Relaxed surfaces of Bi2SF4 (P-3m1)

Miller indices refer to the conventional cell with roughly a = 4.0 Å, c = 9.1 Å. A slab's termination, or an adsorbate's site, needn't be the most stable one. Unless it was free, the lattice is the bulk crystal's, which may come from another functional.

A (0001) slab (4 Bi, 8 F and 2 S atoms), relaxed in r2SCAN+rVV10:
14
Lattice="4.1712 0 0 -2.0856 3.6124 0 0 0 30.8194" pbc="T T F"
F 2.086 1.204 7.234
F 0 2.408 8.899
Bi 2.086 1.204 9.232
S 0 0 10.98
Bi 0 2.408 12.729
F 2.086 1.204 13.053
F 0 2.408 14.729
F 2.086 1.204 16.091
F 0 2.408 17.766
Bi 2.086 1.204 18.09
S 0 0 19.839
Bi 0 2.408 21.587
F 2.086 1.204 21.921
F 0 2.408 23.586

A (01-13) slab (10 Bi, 20 F and 5 S atoms), relaxed in r2SCAN+rVV10 with the first 15 atoms held:
35
Lattice="4.1712 0 0 -2.0856 13.9984 0 0 0 27.8872" pbc="T T F"
F 2.086 5.971 11.579
S 2.086 2.797 11.657
F 2.086 8.899 11.803
Bi 0 0.757 12.249
Bi 2.086 7.633 13.351
F 2.086 13.49 13.798
S 0 5.593 13.944
F 0 8.768 13.866
F 0 2.419 14.022
F 0 11.695 14.09
Bi 2.086 3.553 14.536
Bi 0 10.43 15.638
F 2.086 2.288 16.084
S 2.086 8.39 16.23
F 2.086 5.215 16.308
F 2.086 1.209 6.822
Bi 2.086 1.985 8.705
F 0 3.602 9.166
S 0 0.356 9.326
F 0 6.429 9.706
F 2.086 11.112 9.735
Bi 0 11.857 10.013
Bi 0 4.893 11.015
F 0 10.691 11.588
F 0 13.446 11.558
F 0 0.495 16.299
F 2.086 11.739 16.329
Bi 0 6.293 16.872
Bi 2.086 13.328 17.874
F 2.086 0.074 18.152
F 0 4.757 18.181
S 0 10.83 18.561
F 0 7.584 18.722
Bi 2.086 9.202 19.182
F 2.086 9.977 21.065

A (0001) slab (6 Bi, 12 F and 3 S atoms), relaxed in r2SCAN+rVV10 with the first 9 atoms held:
21
Lattice="4.1712 0 0 -2.0856 3.6124 0 0 0 39.6801" pbc="T T F"
F 0 2.408 14.729
F 2.086 1.204 16.091
F 0 2.408 17.77
Bi 2.086 1.204 18.09
S 0 0 19.84
Bi 0 2.408 21.59
F 2.086 1.204 21.91
F 0 2.408 23.589
F 2.086 1.204 24.951
F 2.086 1.204 7.234
F 0 2.408 8.899
Bi 2.086 1.204 9.232
S 0 0 10.98
Bi 0 2.408 12.729
F 2.086 1.204 13.053
F 0 2.408 26.627
Bi 2.086 1.204 26.951
S 0 0 28.7
Bi 0 2.408 30.448
F 2.086 1.204 30.781
F 0 2.408 32.446
